Relaxed structures from a DFT study of AlBrI3 adsorbed on Al-terminated γ-TiAl(110)

They can include metastable forms and reference structures, such as a clean host or a free molecule. Learned potentials proposed many of the starting structures, and made any amorphous part.

A slab (Al49BrI3Ti36), relaxed in rev-vdW-DF2 with the first 48 atoms held:
89
Lattice="12.1905 0 0 -4.0635 11.2331 0 0 0 27.5" pbc="T T F"
Al 0 1.404 6
Al 4.064 1.404 6
Al 8.127 1.404 6
Al 0 4.212 6
Al 4.064 4.212 6
Al 8.127 4.212 6
Al 0 7.021 6
Al 4.064 7.021 6
Al 8.127 7.021 6
Al 0 9.829 6
Al 4.064 9.829 6
Al 8.127 9.829 6
Ti 2.032 0 7.404
Ti 6.095 0 7.404
Ti 10.159 0 7.404
Ti 2.032 2.808 7.404
Ti 6.095 2.808 7.404
Ti 10.159 2.808 7.404
Ti -2.032 5.617 7.404
Ti 2.032 5.617 7.404
Ti 6.095 5.617 7.404
Ti -2.032 8.425 7.404
Ti 2.032 8.425 7.404
Ti 6.095 8.425 7.404
Al 0 1.404 8.808
Al 4.064 1.404 8.808
Al 8.127 1.404 8.808
Al 0 4.212 8.808
Al 4.064 4.212 8.808
Al 8.127 4.212 8.808
Al 0 7.021 8.808
Al 4.064 7.021 8.808
Al 8.127 7.021 8.808
Al 0 9.829 8.808
Al 4.064 9.829 8.808
Al 8.127 9.829 8.808
Ti 2.032 0 10.212
Ti 6.095 0 10.212
Ti 10.159 0 10.212
Ti 2.032 2.808 10.212
Ti 6.095 2.808 10.212
Ti 10.159 2.808 10.212
Ti -2.032 5.617 10.212
Ti 2.032 5.617 10.212
Ti 6.095 5.617 10.212
Ti -2.032 8.425 10.212
Ti 2.032 8.425 10.212
Ti 6.095 8.425 10.212
Al 4.061 1.404 11.588
Al 4.068 4.24 11.602
Al -0.007 6.996 11.611
Al 4.072 7.048 11.612
Al 8.126 7.018 11.627
Al -0.007 9.802 11.602
Al -0.012 1.396 11.679
Al 8.142 1.412 11.685
Al -0.019 4.181 11.652
Al 8.143 4.202 11.664
Al 8.111 9.836 11.666
Al 4.084 9.863 11.651
Ti 6.004 0.011 12.996
Ti 2.111 2.798 12.997
Ti 6.011 2.826 13.008
Ti 2.035 5.629 12.991
Ti 6.07 5.688 13.038
Ti -2.01 8.345 13.035
Ti 2.034 8.421 12.99
Ti -1.959 11.215 13.008
Ti -2.001 5.554 13.122
Ti 6.068 8.486 13.124
Ti 10.177 0.068 13.309
Ti 10.162 2.741 13.308
Al 4.052 4.245 14.335
Al 0.076 7.023 14.32
Al 3.991 7.024 14.324
Al 8.129 7.015 14.306
Al 0.007 9.796 14.333
Al 4.058 1.404 14.369
Al 0.306 4.193 14.37
Al 7.842 4.218 14.366
Al 8.435 9.811 14.382
Al 3.778 9.861 14.355
Al 0.347 1.396 14.499
Al 7.79 1.413 14.488
Al 10.161 1.404 15.839
I 10.185 4.385 16.043
I 6.136 9.664 16.043
Br -0.03 1.413 17.246
I 8.071 1.406 17.502

A slab (Al49BrI3Ti36), relaxed in rev-vdW-DF2 with the first 48 atoms held:
89
Lattice="12.1905 0 0 -4.0635 11.2331 0 0 0 27.5" pbc="T T F"
Al 0 1.404 6
Al 4.064 1.404 6
Al 8.127 1.404 6
Al 0 4.212 6
Al 4.064 4.212 6
Al 8.127 4.212 6
Al 0 7.021 6
Al 4.064 7.021 6
Al 8.127 7.021 6
Al 0 9.829 6
Al 4.064 9.829 6
Al 8.127 9.829 6
Ti 2.032 0 7.404
Ti 6.095 0 7.404
Ti 10.159 0 7.404
Ti 2.032 2.808 7.404
Ti 6.095 2.808 7.404
Ti 10.159 2.808 7.404
Ti -2.032 5.617 7.404
Ti 2.032 5.617 7.404
Ti 6.095 5.617 7.404
Ti -2.032 8.425 7.404
Ti 2.032 8.425 7.404
Ti 6.095 8.425 7.404
Al 0 1.404 8.808
Al 4.064 1.404 8.808
Al 8.127 1.404 8.808
Al 0 4.212 8.808
Al 4.064 4.212 8.808
Al 8.127 4.212 8.808
Al 0 7.021 8.808
Al 4.064 7.021 8.808
Al 8.127 7.021 8.808
Al 0 9.829 8.808
Al 4.064 9.829 8.808
Al 8.127 9.829 8.808
Ti 2.032 0 10.212
Ti 6.095 0 10.212
Ti 10.159 0 10.212
Ti 2.032 2.808 10.212
Ti 6.095 2.808 10.212
Ti 10.159 2.808 10.212
Ti -2.032 5.617 10.212
Ti 2.032 5.617 10.212
Ti 6.095 5.617 10.212
Ti -2.032 8.425 10.212
Ti 2.032 8.425 10.212
Ti 6.095 8.425 10.212
Al 0.005 1.405 11.629
Al 4.063 1.403 11.634
Al -0.001 4.211 11.632
Al 4.069 4.224 11.63
Al 8.12 4.198 11.643
Al -0.003 7.013 11.623
Al 4.069 7.036 11.644
Al 8.126 7.018 11.635
Al -0.004 9.83 11.629
Al 8.133 9.828 11.637
Al 8.12 1.395 11.656
Al 4.064 9.836 11.657
Ti 2.046 2.82 13.013
Ti 2.033 5.632 13.039
Ti 10.149 5.598 13.038
Ti -2.029 8.418 13.03
Ti -2.015 11.226 13.032
Ti 6.032 -0.001 13.088
Ti 6.054 2.796 13.075
Ti 10.17 2.788 13.06
Ti 6.103 5.624 13.051
Ti 2 8.437 13.054
Ti 6.134 8.445 13.083
Ti 6.14 11.227 13.084
Al -0.02 6.997 14.342
Al 0.051 1.417 14.361
Al 8.112 1.389 14.382
Al 0.016 4.208 14.361
Al 4.059 4.241 14.353
Al 8.121 4.193 14.37
Al 4.06 7.045 14.368
Al 8.147 7.013 14.372
Al 4.053 9.838 14.388
Al 4.004 1.409 14.488
Al -0.037 9.807 14.478
Al 8.206 9.84 14.494
I 3.258 1.854 17.384
I 0.203 9.146 17.357
I 8.27 10.099 17.448
Al -1.56 10.789 18.313
Br -1.599 10.783 20.579

A slab (Al49BrI3Ti36), relaxed in rev-vdW-DF2 with the first 48 atoms held:
89
Lattice="12.1905 0 0 -4.0635 11.2331 0 0 0 27.5" pbc="T T F"
Al 0 1.404 6
Al 4.064 1.404 6
Al 8.127 1.404 6
Al 0 4.212 6
Al 4.064 4.212 6
Al 8.127 4.212 6
Al 0 7.021 6
Al 4.064 7.021 6
Al 8.127 7.021 6
Al 0 9.829 6
Al 4.064 9.829 6
Al 8.127 9.829 6
Ti 2.032 0 7.404
Ti 6.095 0 7.404
Ti 10.159 0 7.404
Ti 2.032 2.808 7.404
Ti 6.095 2.808 7.404
Ti 10.159 2.808 7.404
Ti -2.032 5.617 7.404
Ti 2.032 5.617 7.404
Ti 6.095 5.617 7.404
Ti -2.032 8.425 7.404
Ti 2.032 8.425 7.404
Ti 6.095 8.425 7.404
Al 0 1.404 8.808
Al 4.064 1.404 8.808
Al 8.127 1.404 8.808
Al 0 4.212 8.808
Al 4.064 4.212 8.808
Al 8.127 4.212 8.808
Al 0 7.021 8.808
Al 4.064 7.021 8.808
Al 8.127 7.021 8.808
Al 0 9.829 8.808
Al 4.064 9.829 8.808
Al 8.127 9.829 8.808
Ti 2.032 0 10.212
Ti 6.095 0 10.212
Ti 10.159 0 10.212
Ti 2.032 2.808 10.212
Ti 6.095 2.808 10.212
Ti 10.159 2.808 10.212
Ti -2.032 5.617 10.212
Ti 2.032 5.617 10.212
Ti 6.095 5.617 10.212
Ti -2.032 8.425 10.212
Ti 2.032 8.425 10.212
Ti 6.095 8.425 10.212
Al -0.025 1.376 11.589
Al 4.078 1.437 11.647
Al -0.005 4.221 11.578
Al 8.114 6.99 11.644
Al 0.018 7.056 11.6
Al 4.061 9.824 11.627
Al 8.122 9.791 11.608
Al 0.01 9.871 11.623
Al 8.125 1.402 11.689
Al 4.078 4.21 11.689
Al 8.122 4.214 11.67
Al 4.079 7.005 11.672
Ti 1.981 0.008 12.973
Ti 1.876 2.813 12.987
Ti 10.208 2.809 12.99
Ti -1.931 5.632 12.973
Ti 1.949 5.623 13.024
Ti -2.001 8.446 12.987
Ti 6.131 11.123 13.023
Ti 6.065 0.074 13.137
Ti 6.137 8.341 13.12
Ti 1.992 8.513 13.054
Ti 6.175 2.862 13.284
Ti 6.097 5.532 13.313
Al -0.029 1.37 14.338
Al 3.794 1.452 14.289
Al 8.403 7.001 14.328
Al -0.01 7.064 14.344
Al 4.085 9.819 14.303
Al 8.191 9.807 14.331
Al -0.072 9.876 14.345
Al -0.03 4.22 14.37
Al 3.753 7.024 14.4
Al 8.651 1.373 14.535
Al 3.745 4.17 14.458
Al 8.525 4.237 14.506
Br 6.464 1.312 15.717
Al 6.121 4.176 15.819
I 5.944 7.111 16.103
I 4.052 3.882 17.464
I 8.26 4.173 17.457

A slab (Al49BrI3Ti36), relaxed in rev-vdW-DF2 with the first 48 atoms held:
89
Lattice="12.1905 0 0 -4.0635 11.2331 0 0 0 27.5" pbc="T T F"
Al 0 1.404 6
Al 4.064 1.404 6
Al 8.127 1.404 6
Al 0 4.212 6
Al 4.064 4.212 6
Al 8.127 4.212 6
Al 0 7.021 6
Al 4.064 7.021 6
Al 8.127 7.021 6
Al 0 9.829 6
Al 4.064 9.829 6
Al 8.127 9.829 6
Ti 2.032 0 7.404
Ti 6.095 0 7.404
Ti 10.159 0 7.404
Ti 2.032 2.808 7.404
Ti 6.095 2.808 7.404
Ti 10.159 2.808 7.404
Ti -2.032 5.617 7.404
Ti 2.032 5.617 7.404
Ti 6.095 5.617 7.404
Ti -2.032 8.425 7.404
Ti 2.032 8.425 7.404
Ti 6.095 8.425 7.404
Al 0 1.404 8.808
Al 4.064 1.404 8.808
Al 8.127 1.404 8.808
Al 0 4.212 8.808
Al 4.064 4.212 8.808
Al 8.127 4.212 8.808
Al 0 7.021 8.808
Al 4.064 7.021 8.808
Al 8.127 7.021 8.808
Al 0 9.829 8.808
Al 4.064 9.829 8.808
Al 8.127 9.829 8.808
Ti 2.032 0 10.212
Ti 6.095 0 10.212
Ti 10.159 0 10.212
Ti 2.032 2.808 10.212
Ti 6.095 2.808 10.212
Ti 10.159 2.808 10.212
Ti -2.032 5.617 10.212
Ti 2.032 5.617 10.212
Ti 6.095 5.617 10.212
Ti -2.032 8.425 10.212
Ti 2.032 8.425 10.212
Ti 6.095 8.425 10.212
Al 0.001 1.405 11.632
Al 4.071 1.418 11.643
Al 8.121 1.392 11.629
Al -0.005 4.212 11.629
Al 8.128 4.213 11.634
Al -0.006 7.021 11.637
Al 8.131 7.02 11.629
Al 0.001 9.832 11.635
Al 4.058 9.813 11.644
Al 8.13 9.836 11.623
Al 4.071 4.222 11.657
Al 4.063 7.013 11.657
Ti 2.041 0.018 13.038
Ti 10.144 2.796 13.014
Ti 10.142 5.624 13.032
Ti -2.034 8.431 13.031
Ti 6.094 11.217 13.039
Ti 2.02 2.828 13.06
Ti 6.137 2.82 13.075
Ti 1.987 5.622 13.084
Ti 6.159 5.617 13.088
Ti 1.993 8.404 13.083
Ti 6.127 8.412 13.054
Ti 2.024 11.225 13.051
Al 8.148 9.853 14.341
Al -0.016 1.409 14.361
Al 4.069 1.424 14.37
Al 8.132 1.375 14.353
Al -0.051 4.199 14.361
Al 4.079 4.227 14.382
Al 4.074 7.011 14.388
Al -0.02 9.836 14.373
Al 4.067 9.804 14.368
Al 8.186 4.207 14.49
Al -0.078 7.01 14.493
Al 8.164 7.043 14.479
I 8.903 3.758 17.385
I -0.145 6.72 17.447
I 7.933 7.708 17.36
Al 9.68 6.05 18.313
Br 9.72 6.049 20.58
